Relaxed surfaces of La2Hf2O7 (Fd-3m)

Miller indices refer to the conventional cell with roughly a = 10.8 Å. A slab's termination, or an adsorbate's site, needn't be the most stable one. Unless it was free, the lattice is the bulk crystal's, which may come from another functional.

A (210) slab (24 Hf, 24 La and 84 O atoms), relaxed in r2SCAN with the first 54 atoms held:
132
Lattice="10.774 0 0 0 24.0915 0 0 0 22.8674" pbc="T T F"
O 1.347 0.168 10.012
O 6.734 12.214 10.012
O 1.832 6.625 10.229
O 6.248 6.625 10.229
O 9.427 6.625 10.229
O 0.861 18.671 10.229
O 4.04 18.671 10.229
O 7.219 18.671 10.229
O 6.734 1.036 10.446
O 1.347 13.082 10.446
O 4.04 0.385 10.663
O 9.427 12.431 10.663
La 0 4.818 10.831
Hf 5.387 4.818 10.831
La 2.694 10.841 10.831
Hf 8.081 10.841 10.831
Hf 0 16.864 10.831
La 5.387 16.864 10.831
Hf 2.694 22.887 10.831
La 8.081 22.887 10.831
O 6.734 9.251 11
O 1.347 21.297 11
O 4.04 8.6 11.217
O 9.427 20.646 11.217
O 1.347 3.011 11.434
O 4.526 3.011 11.434
O 8.942 3.011 11.434
O 3.555 15.057 11.434
O 6.734 15.057 11.434
O 9.913 15.057 11.434
O 9.427 9.468 11.651
O 4.04 21.514 11.651
O 1.347 8.817 11.868
O 6.734 20.863 11.868
La 0 1.205 12.036
Hf 5.387 1.205 12.036
Hf 2.694 7.227 12.036
La 8.081 7.227 12.036
Hf 0 13.25 12.036
La 5.387 13.25 12.036
La 2.694 19.273 12.036
Hf 8.081 19.273 12.036
O 4.04 5.638 12.204
O 9.427 17.683 12.204
O 6.734 4.986 12.421
O 1.347 17.032 12.421
O 0.861 11.443 12.638
O 4.04 11.443 12.638
O 7.219 11.443 12.638
O 1.832 23.489 12.638
O 6.248 23.489 12.638
O 9.427 23.489 12.638
O 1.347 5.855 12.855
O 6.734 17.901 12.855
O 1.392 1.417 7.738
O 7.066 13.331 7.696
O 7.239 1.57 7.925
O 7.003 7.839 8.014
O 1.527 19.86 8
O 3.989 7.466 8.335
Hf 5.638 12.176 8.448
O 9.353 19.475 8.37
Hf 0.139 0.162 8.532
La 7.824 5.756 8.55
O 5.235 10.3 8.532
La 5.603 0.262 8.587
La 2.409 17.967 8.556
O 10.52 22.303 8.586
O 1.456 4.432 8.686
Hf 2.785 5.904 8.692
La 10.535 11.922 8.688
Hf 8.124 17.979 8.69
O 6.787 16.444 8.765
O 9.296 3.992 8.875
O 3.897 15.987 8.923
O 9.133 10.338 9.092
O 1.212 10.414 9.091
O 3.672 22.304 9.131
O 6.691 22.466 9.081
O 4.057 4.617 9.241
Hf 5.591 8.341 9.219
Hf 0.128 20.467 9.246
O 9.406 16.691 9.279
La 2.573 2.499 9.437
O 4.033 12.96 9.406
La 7.985 14.588 9.434
Hf 8.127 2.481 9.514
O 1.276 15.924 9.484
O 6.724 3.967 9.576
O 9.504 0.813 9.75
Hf 2.783 14.605 9.692
La 5.229 20.861 9.846
La 10.72 8.576 9.969
La 10.72 21.539 12.899
La 5.229 9.254 13.021
O 9.504 5.209 13.118
Hf 2.783 15.509 13.176
O 6.724 2.056 13.292
La 2.573 3.524 13.43
Hf 8.127 3.542 13.354
O 1.276 14.19 13.384
La 7.985 15.526 13.434
O 4.033 17.154 13.461
O 4.057 1.406 13.626
Hf 0.128 9.648 13.621
O 9.406 13.423 13.589
Hf 5.591 21.773 13.649
O 3.672 7.81 13.736
O 6.691 7.649 13.786
O 1.212 19.7 13.777
O 9.133 19.777 13.776
O 3.897 14.127 13.944
O 9.296 2.031 13.993
O 6.787 13.671 14.103
Hf 2.785 0.119 14.176
O 1.456 1.591 14.182
Hf 8.124 12.136 14.177
La 10.535 18.192 14.18
La 7.824 0.267 14.318
La 5.603 5.761 14.281
Hf 0.139 5.861 14.335
O 10.52 7.811 14.281
La 2.409 12.148 14.312
O 5.235 19.815 14.335
Hf 5.638 17.939 14.419
O 9.353 10.64 14.497
O 3.989 22.649 14.533
O 7.239 4.453 14.942
O 1.527 10.254 14.867
O 7.003 22.276 14.854
O 1.392 4.606 15.13
O 7.066 16.783 15.171

A (210) slab (24 Hf, 24 La and 84 O atoms), relaxed in r2SCAN with the first 69 atoms held:
132
Lattice="10.774 0 0 0 24.0915 0 0 0 22.8674" pbc="T T F"
O 7.066 13.331 6.446
O 1.392 1.417 6.488
O 7.239 1.57 6.675
O 1.527 19.86 6.75
O 7.003 7.839 6.764
O 3.989 7.466 7.085
O 9.353 19.475 7.12
Hf 5.638 12.176 7.198
Hf 0.139 0.162 7.282
La 5.603 0.262 7.337
La 7.824 5.756 7.3
O 5.235 10.3 7.282
La 2.409 17.967 7.306
O 10.52 22.303 7.336
O 1.456 4.432 7.436
Hf 2.785 5.904 7.442
La 10.535 11.922 7.438
Hf 8.124 17.979 7.44
O 6.787 16.444 7.515
O 9.296 3.992 7.625
O 3.897 15.987 7.673
O 9.133 10.338 7.842
O 1.212 10.414 7.841
O 6.691 22.466 7.831
O 3.672 22.304 7.881
O 4.057 4.617 7.991
Hf 5.591 8.341 7.969
O 9.406 16.691 8.029
Hf 0.128 20.467 7.996
La 2.573 2.499 8.187
O 4.033 12.96 8.156
La 7.985 14.588 8.184
O 1.276 15.924 8.234
Hf 8.127 2.481 8.264
O 6.724 3.967 8.326
Hf 2.783 14.605 8.442
O 9.504 0.813 8.5
La 5.229 20.861 8.596
La 10.72 8.576 8.719
O 1.347 0.168 8.762
O 6.734 12.214 8.762
O 1.832 6.625 8.979
O 6.248 6.625 8.979
O 9.427 6.625 8.979
O 0.861 18.671 8.979
O 4.04 18.671 8.979
O 7.219 18.671 8.979
O 6.734 1.036 9.196
O 1.347 13.082 9.196
O 4.04 0.385 9.413
O 9.427 12.431 9.413
La 0 4.818 9.581
Hf 5.387 4.818 9.581
La 2.694 10.841 9.581
Hf 8.081 10.841 9.581
Hf 0 16.864 9.581
La 5.387 16.864 9.581
Hf 2.694 22.887 9.581
La 8.081 22.887 9.581
O 6.734 9.251 9.75
O 1.347 21.297 9.75
O 4.04 8.6 9.967
O 9.427 20.646 9.967
O 1.347 3.011 10.184
O 4.526 3.011 10.184
O 8.942 3.011 10.184
O 3.555 15.057 10.184
O 6.734 15.057 10.184
O 9.913 15.057 10.184
O 9.423 9.495 10.522
O 1.377 8.92 10.644
O 3.957 21.448 10.569
Hf 5.386 1.265 10.709
Hf 0.039 13.314 10.738
O 6.73 20.962 10.652
La 8.008 7.21 10.795
La 2.652 19.443 10.814
Hf 8.039 19.456 10.788
Hf 2.791 7.299 10.891
O 9.382 17.683 10.921
O 4.026 5.605 10.988
La 10.568 1.381 11.065
O 6.768 5.058 11.114
La 5.415 13.269 11.179
O 0.885 11.533 11.343
O 1.313 16.995 11.303
O 6.643 17.877 11.343
O 1.309 5.877 11.383
O 7.186 11.444 11.428
O 1.712 23.395 11.439
O 6.202 23.526 11.371
O 3.941 11.464 11.511
O 9.285 23.466 11.57
La 5.286 9.366 11.75
La 10.7 21.602 11.694
O 9.507 5.194 11.941
Hf 2.784 15.559 11.922
O 6.669 2.119 12.021
La 8.119 15.566 12.018
La 2.662 3.515 12.071
Hf 8.043 3.624 12.139
O 1.277 14.23 12.122
O 3.999 1.363 12.284
Hf 0.134 9.691 12.332
O 9.428 13.433 12.289
O 4.101 17.115 12.289
Hf 5.498 21.834 12.426
O 6.656 7.71 12.546
O 3.751 7.823 12.543
O 1.13 19.75 12.541
O 9.052 19.848 12.523
O 9.205 2.115 12.831
O 3.875 14.158 12.784
Hf 2.714 0.118 12.9
O 1.412 1.617 12.948
Hf 8.191 12.146 12.935
La 10.436 18.207 12.92
Hf 0.252 5.901 12.989
La 5.508 5.859 13.039
O 10.634 7.829 13.001
O 6.853 13.674 12.992
Hf 5.768 17.964 13.048
O 5.327 19.832 13.004
La 7.666 0.293 13.125
La 2.321 12.21 13.112
O 9.389 10.656 13.313
O 3.903 22.662 13.338
O 1.528 10.27 13.594
O 7.099 4.489 13.686
O 7.376 16.98 13.714
O 6.849 22.368 13.691
O 1.611 4.73 13.754

A (210) slab with OH added as an adsorbate (1 H, 24 Hf, 24 La and 85 O atoms, net moment 1 μB), relaxed in r2SCAN with the first 69 atoms held:
134
Lattice="10.774 0 0 0 24.0915 0 0 0 22.8674" pbc="T T F"
O 7.066 13.331 6.446
O 1.392 1.417 6.488
O 7.239 1.57 6.675
O 1.527 19.86 6.75
O 7.003 7.839 6.764
O 3.989 7.466 7.085
O 9.353 19.475 7.12
Hf 5.638 12.176 7.198
Hf 0.139 0.162 7.282
La 5.603 0.262 7.337
La 7.824 5.756 7.3
O 5.235 10.3 7.282
La 2.409 17.967 7.306
O 10.52 22.303 7.336
O 1.456 4.432 7.436
Hf 2.785 5.904 7.442
La 10.535 11.922 7.438
Hf 8.124 17.979 7.44
O 6.787 16.444 7.515
O 9.296 3.992 7.625
O 3.897 15.987 7.673
O 9.133 10.338 7.842
O 1.212 10.414 7.841
O 6.691 22.466 7.831
O 3.672 22.304 7.881
O 4.057 4.617 7.991
Hf 5.591 8.341 7.969
O 9.406 16.691 8.029
Hf 0.128 20.467 7.996
La 2.573 2.499 8.187
O 4.033 12.96 8.156
La 7.985 14.588 8.184
O 1.276 15.924 8.234
Hf 8.127 2.481 8.264
O 6.724 3.967 8.326
Hf 2.783 14.605 8.442
O 9.504 0.813 8.5
La 5.229 20.861 8.596
La 10.72 8.576 8.719
O 1.347 0.168 8.762
O 6.734 12.214 8.762
O 1.832 6.625 8.979
O 6.248 6.625 8.979
O 9.427 6.625 8.979
O 0.861 18.671 8.979
O 4.04 18.671 8.979
O 7.219 18.671 8.979
O 6.734 1.036 9.196
O 1.347 13.082 9.196
O 4.04 0.385 9.413
O 9.427 12.431 9.413
La 0 4.818 9.581
Hf 5.387 4.818 9.581
La 2.694 10.841 9.581
Hf 8.081 10.841 9.581
Hf 0 16.864 9.581
La 5.387 16.864 9.581
Hf 2.694 22.887 9.581
La 8.081 22.887 9.581
O 6.734 9.251 9.75
O 1.347 21.297 9.75
O 4.04 8.6 9.967
O 9.427 20.646 9.967
O 1.347 3.011 10.184
O 4.526 3.011 10.184
O 8.942 3.011 10.184
O 3.555 15.057 10.184
O 6.734 15.057 10.184
O 9.913 15.057 10.184
O 9.41 9.461 10.513
O 6.734 20.96 10.639
O 3.999 21.492 10.606
Hf 5.373 1.276 10.707
O 1.379 8.903 10.652
Hf 0.037 13.319 10.721
La 8.008 7.267 10.778
La 2.61 19.317 10.755
Hf 8.098 19.424 10.839
Hf 2.787 7.315 10.891
La 10.596 1.364 11.017
O 4.033 5.6 10.994
O 9.416 17.672 10.953
O 6.775 5.053 11.11
La 5.35 13.34 11.174
O 1.353 17.072 11.182
O 0.865 11.509 11.333
O 1.325 5.852 11.386
O 7.176 11.437 11.414
O 6.718 17.889 11.369
O 1.726 23.415 11.431
O 6.229 23.536 11.439
O 3.931 11.472 11.515
O 9.286 23.495 11.574
La 5.285 9.404 11.744
La 10.695 21.548 11.71
O 6.684 2.117 12.008
O 9.523 5.172 11.972
O 1.325 14.195 12.011
La 8.086 15.58 12.045
O 4.133 17.244 12.009
La 2.657 3.544 12.076
Hf 8.029 3.674 12.132
Hf 2.723 15.647 12.091
O 3.998 1.375 12.286
O 9.434 13.446 12.298
Hf 5.378 21.779 12.251
Hf 0.138 9.717 12.351
O 6.652 7.725 12.537
O 3.762 7.819 12.542
O 1.214 19.771 12.525
O 9.131 19.833 12.532
O 9.179 2.088 12.847
O 3.874 14.219 12.832
Hf 2.704 0.135 12.898
O 1.395 1.627 12.929
Hf 8.181 12.16 12.913
La 10.676 18.103 12.93
Hf 0.272 5.909 12.997
La 5.49 5.901 13.028
O 10.662 7.826 13.001
O 6.843 13.673 12.975
Hf 5.709 17.98 12.996
La 7.733 0.385 13.093
La 2.308 12.257 13.094
O 5.403 19.916 13.065
O 9.366 10.647 13.302
O 3.923 22.678 13.303
O 1.518 10.301 13.61
O 6.918 22.303 13.607
O 7.078 4.478 13.681
O 1.64 4.742 13.772
O 1.766 16.518 13.815
O 7.094 16.834 13.76
H 2.092 16.329 14.697

A (210) slab with OH added as an adsorbate (1 H, 24 Hf, 24 La and 85 O atoms, net moment 1 μB), relaxed in r2SCAN with the first 69 atoms held:
134
Lattice="10.774 0 0 0 24.0915 0 0 0 22.8674" pbc="T T F"
O 7.066 13.331 6.446
O 1.392 1.417 6.488
O 7.239 1.57 6.675
O 1.527 19.86 6.75
O 7.003 7.839 6.764
O 3.989 7.466 7.085
O 9.353 19.475 7.12
Hf 5.638 12.176 7.198
Hf 0.139 0.162 7.282
La 5.603 0.262 7.337
La 7.824 5.756 7.3
O 5.235 10.3 7.282
La 2.409 17.967 7.306
O 10.52 22.303 7.336
O 1.456 4.432 7.436
Hf 2.785 5.904 7.442
La 10.535 11.922 7.438
Hf 8.124 17.979 7.44
O 6.787 16.444 7.515
O 9.296 3.992 7.625
O 3.897 15.987 7.673
O 9.133 10.338 7.842
O 1.212 10.414 7.841
O 6.691 22.466 7.831
O 3.672 22.304 7.881
O 4.057 4.617 7.991
Hf 5.591 8.341 7.969
O 9.406 16.691 8.029
Hf 0.128 20.467 7.996
La 2.573 2.499 8.187
O 4.033 12.96 8.156
La 7.985 14.588 8.184
O 1.276 15.924 8.234
Hf 8.127 2.481 8.264
O 6.724 3.967 8.326
Hf 2.783 14.605 8.442
O 9.504 0.813 8.5
La 5.229 20.861 8.596
La 10.72 8.576 8.719
O 1.347 0.168 8.762
O 6.734 12.214 8.762
O 1.832 6.625 8.979
O 6.248 6.625 8.979
O 9.427 6.625 8.979
O 0.861 18.671 8.979
O 4.04 18.671 8.979
O 7.219 18.671 8.979
O 6.734 1.036 9.196
O 1.347 13.082 9.196
O 4.04 0.385 9.413
O 9.427 12.431 9.413
La 0 4.818 9.581
Hf 5.387 4.818 9.581
La 2.694 10.841 9.581
Hf 8.081 10.841 9.581
Hf 0 16.864 9.581
La 5.387 16.864 9.581
Hf 2.694 22.887 9.581
La 8.081 22.887 9.581
O 6.734 9.251 9.75
O 1.347 21.297 9.75
O 4.04 8.6 9.967
O 9.427 20.646 9.967
O 1.347 3.011 10.184
O 4.526 3.011 10.184
O 8.942 3.011 10.184
O 3.555 15.057 10.184
O 6.734 15.057 10.184
O 9.913 15.057 10.184
O 9.407 9.454 10.51
O 3.98 21.567 10.545
O 1.378 8.897 10.643
Hf 5.384 1.264 10.707
Hf 0.035 13.298 10.72
O 6.699 20.925 10.673
La 7.993 7.302 10.766
La 10.59 1.329 10.945
Hf 2.777 7.32 10.883
O 9.392 17.711 10.868
La 2.684 19.423 10.883
Hf 8.094 19.414 10.851
O 4.035 5.609 10.994
O 6.778 5.067 11.107
O 0.898 11.5 11.328
La 5.463 13.341 11.256
O 1.299 16.977 11.287
O 1.316 5.846 11.38
O 7.179 11.403 11.441
O 1.696 23.483 11.409
O 6.161 23.529 11.365
O 3.95 11.49 11.509
O 9.245 23.5 11.576
La 5.272 9.423 11.743
O 6.763 17.854 11.719
La 10.711 21.547 11.701
Hf 2.726 15.556 11.886
O 6.815 2.027 12.012
O 3.977 17.211 12.033
La 2.662 3.562 12.051
Hf 7.964 3.722 12.133
O 9.535 5.113 12.056
O 1.286 14.18 12.083
La 8.325 15.55 12.077
O 9.439 13.307 12.244
O 3.979 1.434 12.287
Hf 5.34 21.825 12.286
Hf 0.162 9.706 12.363
O 6.637 7.735 12.532
O 3.749 7.823 12.541
O 1.263 19.91 12.531
O 9.08 19.897 12.53
O 4.687 19.899 12.681
O 3.868 14.227 12.814
Hf 2.664 0.19 12.885
O 1.31 1.678 12.909
O 9.175 2.09 12.877
Hf 0.301 5.901 13.019
La 5.432 5.945 13.037
O 10.698 7.815 13.004
Hf 8.194 12.087 12.96
Hf 5.375 18.151 13.033
La 10.526 18.162 13.013
La 7.616 0.059 13.148
La 2.335 12.249 13.109
O 6.876 13.595 13.098
O 9.389 10.574 13.34
O 3.871 22.778 13.308
O 1.556 10.284 13.604
O 6.757 22.196 13.6
O 6.991 4.471 13.674
O 9.345 16.477 13.714
O 1.71 4.783 13.781
O 5.683 17.54 14.859
H 6.279 17.13 15.481

A (210) slab with OH added as an adsorbate (1 H, 24 Hf, 24 La and 85 O atoms, net moment 1 μB), relaxed in r2SCAN with the first 69 atoms held:
134
Lattice="10.774 0 0 0 24.0915 0 0 0 22.8674" pbc="T T F"
O 7.066 13.331 6.446
O 1.392 1.417 6.488
O 7.239 1.57 6.675
O 1.527 19.86 6.75
O 7.003 7.839 6.764
O 3.989 7.466 7.085
O 9.353 19.475 7.12
Hf 5.638 12.176 7.198
Hf 0.139 0.162 7.282
La 5.603 0.262 7.337
La 7.824 5.756 7.3
O 5.235 10.3 7.282
La 2.409 17.967 7.306
O 10.52 22.303 7.336
O 1.456 4.432 7.436
Hf 2.785 5.904 7.442
La 10.535 11.922 7.438
Hf 8.124 17.979 7.44
O 6.787 16.444 7.515
O 9.296 3.992 7.625
O 3.897 15.987 7.673
O 9.133 10.338 7.842
O 1.212 10.414 7.841
O 6.691 22.466 7.831
O 3.672 22.304 7.881
O 4.057 4.617 7.991
Hf 5.591 8.341 7.969
O 9.406 16.691 8.029
Hf 0.128 20.467 7.996
La 2.573 2.499 8.187
O 4.033 12.96 8.156
La 7.985 14.588 8.184
O 1.276 15.924 8.234
Hf 8.127 2.481 8.264
O 6.724 3.967 8.326
Hf 2.783 14.605 8.442
O 9.504 0.813 8.5
La 5.229 20.861 8.596
La 10.72 8.576 8.719
O 1.347 0.168 8.762
O 6.734 12.214 8.762
O 1.832 6.625 8.979
O 6.248 6.625 8.979
O 9.427 6.625 8.979
O 0.861 18.671 8.979
O 4.04 18.671 8.979
O 7.219 18.671 8.979
O 6.734 1.036 9.196
O 1.347 13.082 9.196
O 4.04 0.385 9.413
O 9.427 12.431 9.413
La 0 4.818 9.581
Hf 5.387 4.818 9.581
La 2.694 10.841 9.581
Hf 8.081 10.841 9.581
Hf 0 16.864 9.581
La 5.387 16.864 9.581
Hf 2.694 22.887 9.581
La 8.081 22.887 9.581
O 6.734 9.251 9.75
O 1.347 21.297 9.75
O 4.04 8.6 9.967
O 9.427 20.646 9.967
O 1.347 3.011 10.184
O 4.526 3.011 10.184
O 8.942 3.011 10.184
O 3.555 15.057 10.184
O 6.734 15.057 10.184
O 9.913 15.057 10.184
O 9.404 9.446 10.508
O 3.972 21.511 10.571
Hf 5.388 1.25 10.713
O 1.381 8.911 10.651
Hf 0.043 13.366 10.745
O 6.707 20.936 10.687
La 8.001 7.305 10.768
La 2.735 19.347 10.833
Hf 8.026 19.395 10.838
La 10.593 1.325 10.946
Hf 2.775 7.326 10.882
O 9.382 17.674 10.934
O 4.03 5.606 10.994
O 6.776 5.061 11.11
La 5.4 13.279 11.107
O 1.276 17.007 11.337
O 1.31 5.856 11.378
O 7.193 11.419 11.413
O 0.874 11.536 11.352
O 1.698 23.461 11.408
O 6.141 23.506 11.391
O 3.94 11.436 11.493
O 4.044 17.322 11.522
O 6.661 17.888 11.458
O 9.266 23.465 11.574
La 5.28 9.411 11.747
La 10.717 21.532 11.663
O 6.822 2.02 12.005
Hf 2.841 15.644 12.011
La 2.662 3.553 12.053
Hf 7.965 3.722 12.132
O 9.531 5.119 12.056
O 1.328 14.266 12.093
La 7.954 15.653 12.112
O 3.991 1.412 12.301
O 9.439 13.467 12.311
Hf 5.351 21.726 12.346
Hf 0.157 9.734 12.368
O 6.643 7.721 12.538
O 3.753 7.818 12.542
O 1.184 19.76 12.539
O 9.116 19.817 12.528
O 3.92 14.121 12.72
Hf 2.678 0.16 12.885
O 1.32 1.646 12.906
O 9.168 2.077 12.877
Hf 8.199 12.167 12.909
La 10.576 18.17 12.892
O 4.922 19.77 12.87
Hf 0.296 5.916 13.014
La 5.427 5.939 13.031
O 10.683 7.83 13.003
O 6.827 13.631 12.974
Hf 5.342 17.849 12.986
La 7.603 0.044 13.14
La 2.341 12.268 13.081
O 9.382 10.646 13.312
O 3.84 22.703 13.305
O 1.548 10.299 13.611
O 6.758 22.196 13.638
O 6.99 4.46 13.674
O 1.698 4.779 13.771
O 3.553 16.687 13.848
O 6.77 16.718 13.758
H 3.826 16.064 14.529

A (210) slab (24 Hf, 24 La and 84 O atoms), relaxed in HSE06+D4 with the first 69 atoms held:
132
Lattice="10.774 0 0 0 24.0915 0 0 0 22.8674" pbc="T T F"
O 7.066 13.331 6.446
O 1.392 1.417 6.488
O 7.239 1.57 6.675
O 1.527 19.86 6.75
O 7.003 7.839 6.764
O 3.989 7.466 7.085
O 9.353 19.475 7.12
Hf 5.638 12.176 7.198
Hf 0.139 0.162 7.282
La 5.603 0.262 7.337
La 7.824 5.756 7.3
O 5.235 10.3 7.282
La 2.409 17.967 7.306
O 10.52 22.303 7.336
O 1.456 4.432 7.436
Hf 2.785 5.904 7.442
La 10.535 11.922 7.438
Hf 8.124 17.979 7.44
O 6.787 16.444 7.515
O 9.296 3.992 7.625
O 3.897 15.987 7.673
O 9.133 10.338 7.842
O 1.212 10.414 7.841
O 6.691 22.466 7.831
O 3.672 22.304 7.881
O 4.057 4.617 7.991
Hf 5.591 8.341 7.969
O 9.406 16.691 8.029
Hf 0.128 20.467 7.996
La 2.573 2.499 8.187
O 4.033 12.96 8.156
La 7.985 14.588 8.184
O 1.276 15.924 8.234
Hf 8.127 2.481 8.264
O 6.724 3.967 8.326
Hf 2.783 14.605 8.442
O 9.504 0.813 8.5
La 5.229 20.861 8.596
La 10.72 8.576 8.719
O 1.347 0.168 8.762
O 6.734 12.214 8.762
O 1.832 6.625 8.979
O 6.248 6.625 8.979
O 9.427 6.625 8.979
O 0.861 18.671 8.979
O 4.04 18.671 8.979
O 7.219 18.671 8.979
O 6.734 1.036 9.196
O 1.347 13.082 9.196
O 4.04 0.385 9.413
O 9.427 12.431 9.413
La 0 4.818 9.581
Hf 5.387 4.818 9.581
La 2.694 10.841 9.581
Hf 8.081 10.841 9.581
Hf 0 16.864 9.581
La 5.387 16.864 9.581
Hf 2.694 22.887 9.581
La 8.081 22.887 9.581
O 6.734 9.251 9.75
O 1.347 21.297 9.75
O 4.04 8.6 9.967
O 9.427 20.646 9.967
O 1.347 3.011 10.184
O 4.526 3.011 10.184
O 8.942 3.011 10.184
O 3.555 15.057 10.184
O 6.734 15.057 10.184
O 9.913 15.057 10.184
O 9.425 9.481 10.501
O 3.958 21.435 10.546
O 1.383 8.926 10.622
O 6.737 20.969 10.628
Hf 5.386 1.267 10.703
Hf 0.039 13.315 10.732
La 7.991 7.218 10.758
La 2.636 19.465 10.772
Hf 8.036 19.454 10.779
Hf 2.79 7.295 10.88
O 9.387 17.685 10.913
O 4.032 5.604 10.985
La 10.563 1.392 11.053
O 6.772 5.068 11.098
La 5.422 13.271 11.171
O 0.896 11.533 11.319
O 1.309 16.987 11.3
O 6.641 17.875 11.321
O 1.309 5.875 11.359
O 7.185 11.45 11.417
O 1.714 23.376 11.434
O 6.217 23.527 11.351
O 3.952 11.467 11.482
O 9.295 23.474 11.542
La 5.278 9.36 11.729
La 10.693 21.603 11.67
O 9.512 5.192 11.922
Hf 2.789 15.557 11.918
O 6.679 2.111 12.004
La 2.66 3.501 12.046
La 8.119 15.558 11.994
Hf 8.043 3.627 12.122
O 1.291 14.217 12.107
O 3.997 1.371 12.27
Hf 0.147 9.689 12.312
O 9.43 13.447 12.28
O 4.112 17.103 12.283
Hf 5.518 21.834 12.409
O 6.653 7.717 12.507
O 3.758 7.823 12.521
O 1.13 19.763 12.499
O 9.062 19.852 12.501
O 9.207 2.117 12.807
O 3.881 14.148 12.761
Hf 2.718 0.118 12.879
O 1.414 1.609 12.907
Hf 8.198 12.152 12.917
La 10.452 18.225 12.884
Hf 0.257 5.898 12.967
La 5.52 5.872 13.001
O 10.664 7.828 12.98
O 6.861 13.676 12.961
Hf 5.777 17.961 13.031
O 5.364 19.833 12.987
La 7.681 0.294 13.079
La 2.335 12.208 13.066
O 9.394 10.664 13.275
O 3.917 22.67 13.303
O 1.537 10.281 13.564
O 7.087 4.491 13.657
O 1.612 4.72 13.716
O 7.376 16.966 13.68
O 6.864 22.381 13.663

A (210) slab with OH added as an adsorbate (1 H, 24 Hf, 24 La and 85 O atoms, net moment 1 μB), relaxed in HSE06+D4 with the first 69 atoms held:
134
Lattice="10.774 0 0 0 24.0915 0 0 0 22.8674" pbc="T T F"
O 7.066 13.331 6.446
O 1.392 1.417 6.488
O 7.239 1.57 6.675
O 1.527 19.86 6.75
O 7.003 7.839 6.764
O 3.989 7.466 7.085
O 9.353 19.475 7.12
Hf 5.638 12.176 7.198
Hf 0.139 0.162 7.282
La 5.603 0.262 7.337
La 7.824 5.756 7.3
O 5.235 10.3 7.282
La 2.409 17.967 7.306
O 10.52 22.303 7.336
O 1.456 4.432 7.436
Hf 2.785 5.904 7.442
La 10.535 11.922 7.438
Hf 8.124 17.979 7.44
O 6.787 16.444 7.515
O 9.296 3.992 7.625
O 3.897 15.987 7.673
O 9.133 10.338 7.842
O 1.212 10.414 7.841
O 6.691 22.466 7.831
O 3.672 22.304 7.881
O 4.057 4.617 7.991
Hf 5.591 8.341 7.969
O 9.406 16.691 8.029
Hf 0.128 20.467 7.996
La 2.573 2.499 8.187
O 4.033 12.96 8.156
La 7.985 14.588 8.184
O 1.276 15.924 8.234
Hf 8.127 2.481 8.264
O 6.724 3.967 8.326
Hf 2.783 14.605 8.442
O 9.504 0.813 8.5
La 5.229 20.861 8.596
La 10.72 8.576 8.719
O 1.347 0.168 8.762
O 6.734 12.214 8.762
O 1.832 6.625 8.979
O 6.248 6.625 8.979
O 9.427 6.625 8.979
O 0.861 18.671 8.979
O 4.04 18.671 8.979
O 7.219 18.671 8.979
O 6.734 1.036 9.196
O 1.347 13.082 9.196
O 4.04 0.385 9.413
O 9.427 12.431 9.413
La 0 4.818 9.581
Hf 5.387 4.818 9.581
La 2.694 10.841 9.581
Hf 8.081 10.841 9.581
Hf 0 16.864 9.581
La 5.387 16.864 9.581
Hf 2.694 22.887 9.581
La 8.081 22.887 9.581
O 6.734 9.251 9.75
O 1.347 21.297 9.75
O 4.04 8.6 9.967
O 9.427 20.646 9.967
O 1.347 3.011 10.184
O 4.526 3.011 10.184
O 8.942 3.011 10.184
O 3.555 15.057 10.184
O 6.734 15.057 10.184
O 9.913 15.057 10.184
O 9.409 9.443 10.488
O 1.386 8.912 10.63
O 6.737 20.966 10.614
O 4.002 21.477 10.586
Hf 5.376 1.278 10.704
La 7.988 7.279 10.735
Hf 0.036 13.32 10.715
La 2.594 19.325 10.722
Hf 8.095 19.422 10.828
Hf 2.785 7.312 10.881
O 9.42 17.672 10.949
La 10.592 1.378 11.007
O 4.04 5.599 10.991
O 6.78 5.067 11.093
La 5.355 13.344 11.168
O 1.358 17.081 11.167
O 0.881 11.511 11.311
O 6.715 17.89 11.345
O 1.331 5.842 11.364
O 7.174 11.44 11.403
O 1.729 23.399 11.424
O 6.239 23.533 11.443
O 3.942 11.478 11.487
O 9.291 23.506 11.551
La 5.278 9.397 11.724
La 10.691 21.551 11.685
O 9.531 5.182 11.947
O 6.697 2.117 11.988
La 2.657 3.536 12.049
O 1.334 14.187 11.998
La 8.085 15.571 12.021
O 4.144 17.226 11.995
Hf 8.04 3.682 12.11
Hf 2.725 15.646 12.074
Hf 5.371 21.768 12.217
O 4 1.384 12.275
Hf 0.159 9.717 12.339
O 9.433 13.456 12.286
O 6.652 7.735 12.498
O 3.769 7.821 12.521
O 1.211 19.786 12.484
O 9.139 19.834 12.512
O 9.191 2.105 12.811
O 3.875 14.216 12.808
Hf 2.71 0.137 12.878
O 1.4 1.618 12.893
Hf 8.186 12.162 12.894
O 6.847 13.674 12.943
La 10.687 18.12 12.893
Hf 0.282 5.905 12.977
La 5.51 5.911 12.988
O 10.719 7.828 12.991
La 2.325 12.259 13.047
Hf 5.713 17.975 12.974
O 5.398 19.908 13.024
La 7.757 0.414 13.053
O 9.372 10.652 13.26
O 3.932 22.682 13.271
O 1.524 10.324 13.593
O 6.935 22.289 13.569
O 7.075 4.484 13.651
O 1.64 4.728 13.734
O 7.104 16.833 13.722
O 1.749 16.525 13.789
H 2.044 16.318 14.675
